Relaxed surfaces of CoVO4 (Cmcm)

Miller indices refer to the conventional cell with roughly a = 5.5 Å, b = 8.2 Å, c = 5.8 Å. A slab's termination, or an adsorbate's site, needn't be the most stable one. Unless it was free, the lattice is the bulk crystal's, which may come from another functional.

A (011) slab with H added as an adsorbate (8 Co, 1 H, 32 O and 8 V atoms, net moment 11 μB), relaxed in r2SCAN+U with the first 16 atoms held:
49
Lattice="5.4508 0 0 0 9.9624 0 0 0 23.9295" pbc="T T F"
O 5.441 1.402 5.769
O 0 6.468 6.01
O 1.389 8.993 6.146
O 4.043 8.984 6.147
V 5.444 8.137 6.644
Co 2.718 9.778 7.138
Co 5.443 5.169 7.2
V 5.444 1.698 7.313
O 5.448 3.411 7.47
O 1.483 0.961 8.054
O 3.958 0.959 8.055
O 5.443 8.042 8.307
O 2.718 3.318 8.436
O 1.271 5.753 8.533
O 4.163 5.757 8.529
O 2.715 8.274 8.507
V 2.717 4.861 9.052
Co 2.736 1.674 9.392
Co 5.437 6.686 9.613
V 2.706 8.424 10.119
O 2.722 0.096 10.405
O 1.498 2.369 10.66
O 4.004 2.386 10.682
O 2.71 4.762 10.692
O 5.424 5.19 10.744
O 4.174 7.58 10.74
O 1.228 7.579 10.755
O 5.432 9.866 10.976
V 0.029 1.532 11.288
Co 2.742 3.286 11.835
Co 5.422 8.285 12.004
V 5.43 5.084 12.383
O 0.144 1.644 12.906
O 1.413 4.212 12.904
O 3.99 4.253 12.94
O 5.448 6.656 13.012
O 2.88 1.915 13.105
O 1.213 8.922 13.256
O 4.152 9.072 13.377
H 1.522 6.809 13.679
Co 0.216 0.129 14.189
O 2.374 6.774 14.189
Co 2.681 4.813 14.315
V 2.849 8.589 14.449
V 3.001 1.744 14.761
O 1.911 0.286 15.096
O 4.539 1.157 15.25
O 2.679 3.247 15.448
O 3.523 8.35 15.856

A (011) slab with H added as an adsorbate (8 Co, 1 H, 32 O and 8 V atoms, net moment 11 μB), relaxed in r2SCAN+U with the first 16 atoms held:
49
Lattice="5.4508 0 0 0 9.9624 0 0 0 23.9295" pbc="T T F"
O 5.441 1.402 5.769
O 0 6.468 6.01
O 1.389 8.993 6.146
O 4.043 8.984 6.147
V 5.444 8.137 6.644
Co 2.718 9.778 7.138
Co 5.443 5.169 7.2
V 5.444 1.698 7.313
O 5.448 3.411 7.47
O 1.483 0.961 8.054
O 3.958 0.959 8.055
O 5.443 8.042 8.307
O 2.718 3.318 8.436
O 1.271 5.753 8.533
O 4.163 5.757 8.529
O 2.715 8.274 8.507
V 2.719 4.86 9.05
Co 2.718 1.667 9.395
Co 5.447 6.691 9.616
V 2.723 8.419 10.118
O 2.719 0.092 10.414
O 1.466 2.358 10.688
O 3.971 2.355 10.686
O 2.724 4.749 10.69
O 5.444 5.205 10.731
O 1.251 7.588 10.756
O 4.198 7.593 10.757
O 0 9.882 11.022
V 5.443 1.544 11.335
Co 2.722 3.276 11.83
Co 0.004 8.283 12.033
V 5.448 5.101 12.374
O 1.421 4.197 12.888
O 4.03 4.187 12.895
O 5.423 1.67 12.967
O 0.003 6.654 12.995
O 2.699 1.926 13.178
O 1.247 9.019 13.338
O 4.236 9.033 13.365
O 2.737 6.653 13.992
V 2.741 8.305 14.142
Co 0.043 0.139 14.247
Co 2.728 4.824 14.217
V 2.657 1.87 14.831
O 1.273 0.996 15.328
O 4.227 1 15.407
O 2.654 3.393 15.505
O 2.739 8.64 15.696
H 4.781 1.455 16.059

A (011) slab with H added as an adsorbate (8 Co, 1 H, 32 O and 8 V atoms, net moment 13 μB), relaxed in r2SCAN+U with the first 16 atoms held:
49
Lattice="5.4508 0 0 0 9.9624 0 0 0 23.9295" pbc="T T F"
O 5.441 1.402 5.769
O 0 6.468 6.01
O 1.389 8.993 6.146
O 4.043 8.984 6.147
V 5.444 8.137 6.644
Co 2.718 9.778 7.138
Co 5.443 5.169 7.2
V 5.444 1.698 7.313
O 5.448 3.411 7.47
O 1.483 0.961 8.054
O 3.958 0.959 8.055
O 5.443 8.042 8.307
O 2.718 3.318 8.436
O 1.271 5.753 8.533
O 4.163 5.757 8.529
O 2.715 8.274 8.507
V 2.72 4.864 9.051
Co 2.743 1.668 9.42
Co 5.427 6.702 9.612
V 2.691 8.415 10.111
O 2.748 0.105 10.439
O 4.021 2.386 10.747
O 2.753 4.748 10.697
O 4.1 7.526 10.685
O 1.204 7.618 10.728
O 1.521 2.39 10.757
O 0.033 5.261 10.805
O 0.02 0.021 11.034
V 0.044 1.603 11.419
Co 2.787 3.311 11.873
Co 5.395 8.34 12.018
V 0.086 5.191 12.441
O 4.082 4.286 12.935
O 1.529 4.289 12.959
O 0.103 1.666 13.086
O 0.133 6.713 13.127
O 2.805 2.03 13.3
O 4.324 9.086 13.532
O 2.899 6.673 14.143
H 0.861 8.037 14.19
Co 2.828 4.9 14.254
O 1.348 8.865 14.395
Co 0.084 0.437 14.554
V 3.161 8.301 14.582
V 2.835 2.044 14.969
O 4.193 1.11 15.52
O 1.473 1.278 15.556
O 2.883 3.713 15.553
O 3.69 8.358 16.069

A (011) slab with H added as an adsorbate (8 Co, 1 H, 32 O and 8 V atoms, net moment 11 μB), relaxed in r2SCAN+U with the first 16 atoms held:
49
Lattice="5.4508 0 0 0 9.9624 0 0 0 23.9295" pbc="T T F"
O 5.441 1.402 5.769
O 0 6.468 6.01
O 1.389 8.993 6.146
O 4.043 8.984 6.147
V 5.444 8.137 6.644
Co 2.718 9.778 7.138
Co 5.443 5.169 7.2
V 5.444 1.698 7.313
O 5.448 3.411 7.47
O 1.483 0.961 8.054
O 3.958 0.959 8.055
O 5.443 8.042 8.307
O 2.718 3.318 8.436
O 1.271 5.753 8.533
O 4.163 5.757 8.529
O 2.715 8.274 8.507
V 2.718 4.86 9.05
Co 2.717 1.672 9.395
Co 5.443 6.689 9.615
V 2.718 8.424 10.118
O 2.718 0.094 10.406
O 1.467 2.364 10.676
O 3.964 2.366 10.681
O 2.717 4.751 10.687
O 5.442 5.196 10.742
O 1.245 7.586 10.76
O 4.195 7.587 10.753
O 5.446 9.854 11.034
V 5.441 1.532 11.325
Co 2.716 3.259 11.823
Co 5.444 8.276 12.027
V 5.445 5.096 12.38
O 5.433 1.705 12.926
O 1.447 4.219 12.911
O 3.994 4.224 12.908
O 5.44 6.637 12.994
O 2.722 1.941 13.159
O 4.131 8.948 13.307
O 1.265 8.963 13.353
O 2.689 6.621 13.991
V 2.715 8.294 14.07
Co 2.722 4.812 14.221
Co 5.406 0.216 14.325
V 2.683 1.893 14.836
O 1.297 1.11 15.328
O 3.984 0.916 15.403
O 2.744 3.593 15.466
O 2.806 8.652 15.747
H 3.236 9.561 15.886

A (011) slab with H added as an adsorbate (8 Co, 1 H, 32 O and 8 V atoms, net moment 15 μB), relaxed in r2SCAN+U with the first 16 atoms held:
49
Lattice="5.4508 0 0 0 9.9624 0 0 0 23.9295" pbc="T T F"
O 5.441 1.402 5.769
O 0 6.468 6.01
O 1.389 8.993 6.146
O 4.043 8.984 6.147
V 5.444 8.137 6.644
Co 2.718 9.778 7.138
Co 5.443 5.169 7.2
V 5.444 1.698 7.313
O 5.448 3.411 7.47
O 1.483 0.961 8.054
O 3.958 0.959 8.055
O 5.443 8.042 8.307
O 2.718 3.318 8.436
O 1.271 5.753 8.533
O 4.163 5.757 8.529
O 2.715 8.274 8.507
V 2.719 4.863 9.049
Co 2.717 1.665 9.411
Co 5.448 6.7 9.622
V 2.724 8.412 10.113
O 2.719 0.103 10.442
O 1.473 2.395 10.722
O 3.961 2.395 10.719
O 2.721 4.75 10.699
O 1.289 7.563 10.732
O 4.162 7.566 10.727
O 5.445 5.253 10.793
O 5.447 0.029 11.007
V 5.441 1.606 11.383
Co 2.718 3.295 11.844
Co 0.002 8.318 12.092
V 5.441 5.125 12.432
O 1.461 4.248 12.945
O 3.972 4.248 12.945
O 5.424 1.691 13.039
O 2.708 1.975 13.247
O 5.443 6.591 13.157
O 1.282 9.094 13.718
O 4.131 9.091 13.652
Co 2.716 4.91 14.218
O 2.703 6.732 14.21
V 2.733 8.405 14.387
Co 5.436 0.353 14.47
V 2.701 1.984 14.897
O 4.056 1.079 15.496
O 1.304 1.169 15.472
O 2.729 3.666 15.477
O 2.819 8.665 16.109
H 3.137 9.567 16.324

A (011) slab with H added as an adsorbate (8 Co, 1 H, 32 O and 8 V atoms, net moment 11 μB), relaxed in r2SCAN+U with the first 16 atoms held:
49
Lattice="5.4508 0 0 0 9.9624 0 0 0 23.9295" pbc="T T F"
O 5.441 1.402 5.769
O 0 6.468 6.01
O 1.389 8.993 6.146
O 4.043 8.984 6.147
V 5.444 8.137 6.644
Co 2.718 9.778 7.138
Co 5.443 5.169 7.2
V 5.444 1.698 7.313
O 5.448 3.411 7.47
O 1.483 0.961 8.054
O 3.958 0.959 8.055
O 5.443 8.042 8.307
O 2.718 3.318 8.436
O 1.271 5.753 8.533
O 4.163 5.757 8.529
O 2.715 8.274 8.507
V 2.718 4.859 9.05
Co 2.718 1.67 9.395
Co 5.44 6.692 9.615
V 2.718 8.425 10.117
O 2.718 0.098 10.405
O 1.472 2.366 10.683
O 3.965 2.366 10.686
O 2.721 4.744 10.691
O 5.442 5.195 10.739
O 1.245 7.585 10.748
O 4.191 7.589 10.753
O 5.449 9.869 11.029
V 5.443 1.54 11.335
Co 2.72 3.258 11.823
Co 0.003 8.286 12.023
V 5.447 5.093 12.377
O 5.432 1.713 12.94
O 1.449 4.208 12.906
O 3.999 4.205 12.913
O 0.006 6.63 12.986
O 2.716 1.916 13.18
O 1.275 8.973 13.309
O 4.211 8.986 13.336
O 2.744 6.56 14.07
V 2.744 8.308 14.073
Co 2.718 4.834 14.205
Co 0.056 0.143 14.287
V 2.694 1.915 14.838
O 1.346 1.103 15.35
O 4.231 1.088 15.456
O 2.682 3.54 15.457
O 2.734 8.748 15.592
H 4.823 1.59 16.033

A (011) slab with H added as an adsorbate (8 Co, 1 H, 32 O and 8 V atoms, net moment 13 μB), relaxed in r2SCAN+U with the first 16 atoms held:
49
Lattice="5.4508 0 0 0 9.9624 0 0 0 23.9295" pbc="T T F"
O 5.441 1.402 5.769
O 0 6.468 6.01
O 1.389 8.993 6.146
O 4.043 8.984 6.147
V 5.444 8.137 6.644
Co 2.718 9.778 7.138
Co 5.443 5.169 7.2
V 5.444 1.698 7.313
O 5.448 3.411 7.47
O 1.483 0.961 8.054
O 3.958 0.959 8.055
O 5.443 8.042 8.307
O 2.718 3.318 8.436
O 1.271 5.753 8.533
O 4.163 5.757 8.529
O 2.715 8.274 8.507
V 2.719 4.859 9.052
Co 2.72 1.671 9.397
Co 5.445 6.691 9.609
V 2.722 8.426 10.116
O 2.722 0.1 10.406
O 1.476 2.366 10.693
O 3.965 2.365 10.698
O 2.727 4.736 10.692
O 5.445 5.202 10.735
O 1.249 7.582 10.739
O 4.195 7.586 10.741
O 0.002 9.88 11
V 5.447 1.542 11.326
Co 2.725 3.264 11.846
Co 0.008 8.295 12
V 0.003 5.109 12.374
O 5.445 1.713 12.94
O 1.458 4.228 12.909
O 4.007 4.226 12.919
O 0.009 6.649 12.974
O 2.721 1.958 13.261
O 1.292 8.98 13.254
O 4.214 8.999 13.277
V 2.752 8.343 14.025
O 2.75 6.596 14.091
Co 2.726 4.872 14.207
Co 0.056 0.247 14.297
V 2.694 1.989 14.93
O 1.34 1.213 15.47
O 2.687 3.626 15.503
O 2.741 8.845 15.529
O 4.203 1.173 15.585
H 4.812 1.657 16.16

A (011) slab with H added as an adsorbate (8 Co, 1 H, 32 O and 8 V atoms, net moment 13 μB), relaxed in r2SCAN+U with the first 16 atoms held:
49
Lattice="5.4508 0 0 0 9.9624 0 0 0 23.9295" pbc="T T F"
O 5.441 1.402 5.769
O 0 6.468 6.01
O 1.389 8.993 6.146
O 4.043 8.984 6.147
V 5.444 8.137 6.644
Co 2.718 9.778 7.138
Co 5.443 5.169 7.2
V 5.444 1.698 7.313
O 5.448 3.411 7.47
O 1.483 0.961 8.054
O 3.958 0.959 8.055
O 5.443 8.042 8.307
O 2.718 3.318 8.436
O 1.271 5.753 8.533
O 4.163 5.757 8.529
O 2.715 8.274 8.507
V 2.718 4.859 9.052
Co 2.711 1.672 9.393
Co 5.443 6.689 9.614
V 2.713 8.425 10.118
O 2.712 0.096 10.404
O 1.458 2.364 10.681
O 3.953 2.362 10.679
O 2.715 4.746 10.688
O 5.447 5.197 10.742
O 4.193 7.584 10.739
O 1.24 7.592 10.765
O 5.441 9.87 11.03
V 5.431 1.543 11.316
Co 2.71 3.26 11.842
Co 5.418 8.28 12.021
V 5.449 5.102 12.381
O 5.422 1.739 12.924
O 1.451 4.234 12.93
O 4 4.227 12.9
O 5.417 6.642 12.991
O 2.72 1.965 13.216
O 4.046 8.936 13.215
O 1.201 8.958 13.374
O 2.662 6.63 13.995
V 2.691 8.307 14.04
Co 2.746 4.839 14.224
Co 0.068 0.382 14.354
V 2.765 1.96 14.906
O 4.032 0.948 15.459
O 1.384 1.239 15.472
O 2.865 3.665 15.504
O 2.815 8.69 15.714
H 3.273 9.575 15.875

A (011) slab with H added as an adsorbate (8 Co, 1 H, 32 O and 8 V atoms, net moment 13 μB), relaxed in r2SCAN+U with the first 16 atoms held:
49
Lattice="5.4508 0 0 0 9.9624 0 0 0 23.9295" pbc="T T F"
O 5.441 1.402 5.769
O 0 6.468 6.01
O 1.389 8.993 6.146
O 4.043 8.984 6.147
V 5.444 8.137 6.644
Co 2.718 9.778 7.138
Co 5.443 5.169 7.2
V 5.444 1.698 7.313
O 5.448 3.411 7.47
O 1.483 0.961 8.054
O 3.958 0.959 8.055
O 5.443 8.042 8.307
O 2.718 3.318 8.436
O 1.271 5.753 8.533
O 4.163 5.757 8.529
O 2.715 8.274 8.507
V 2.719 4.859 9.053
Co 2.716 1.67 9.397
Co 5.445 6.69 9.61
V 2.722 8.425 10.117
O 2.721 0.098 10.407
O 1.471 2.366 10.696
O 3.959 2.362 10.695
O 2.722 4.739 10.693
O 5.444 5.199 10.737
O 1.25 7.581 10.738
O 4.195 7.587 10.744
O 0.002 9.882 11.007
V 5.44 1.546 11.329
Co 2.719 3.262 11.845
Co 0.009 8.291 12.004
V 5.448 5.104 12.376
O 5.425 1.722 12.943
O 1.45 4.224 12.913
O 3.999 4.22 12.916
O 0.009 6.644 12.976
O 1.3 8.974 13.245
O 2.708 1.951 13.263
O 4.22 8.996 13.287
V 2.758 8.342 14.026
O 2.756 6.595 14.073
Co 2.723 4.872 14.208
Co 0.096 0.242 14.288
V 2.704 1.995 14.932
O 1.358 1.221 15.489
O 4.229 1.179 15.547
O 2.699 3.634 15.509
O 2.732 8.835 15.534
H 4.765 1.589 16.236

A (011) slab (8 Co, 32 O and 8 V atoms, net moment 12 μB), relaxed in r2SCAN+U with the first 16 atoms held:
48
Lattice="5.4508 0 0 0 9.9624 0 0 0 23.9295" pbc="T T F"
O 5.441 1.402 5.769
O 0 6.468 6.01
O 1.389 8.993 6.146
O 4.043 8.984 6.147
V 5.444 8.137 6.644
Co 2.718 9.778 7.138
Co 5.443 5.169 7.2
V 5.444 1.698 7.313
O 5.448 3.411 7.47
O 1.483 0.961 8.054
O 3.958 0.959 8.055
O 5.443 8.042 8.307
O 2.718 3.318 8.436
O 1.271 5.753 8.533
O 4.163 5.757 8.529
O 2.715 8.274 8.507
V 2.718 4.86 9.049
Co 2.719 1.669 9.389
Co 5.44 6.692 9.619
V 2.715 8.423 10.118
O 2.717 0.094 10.405
O 1.469 2.364 10.665
O 3.972 2.364 10.671
O 2.72 4.751 10.687
O 5.443 5.2 10.744
O 1.241 7.591 10.763
O 4.19 7.592 10.761
O 5.445 9.862 11.022
V 5.446 1.533 11.31
Co 2.72 3.261 11.813
Co 5.442 8.285 12.041
V 5.447 5.092 12.383
O 5.449 1.681 12.922
O 1.445 4.2 12.899
O 4.001 4.199 12.901
O 5.446 6.635 12.996
O 2.724 1.912 13.125
O 1.228 8.993 13.378
O 4.204 8.998 13.375
O 2.713 6.544 13.964
V 2.719 8.257 14.117
Co 2.723 4.785 14.232
Co 5.446 0.177 14.293
V 2.721 1.816 14.787
O 1.324 0.962 15.284
O 4.122 0.969 15.286
O 2.716 3.485 15.421
O 2.726 8.556 15.66
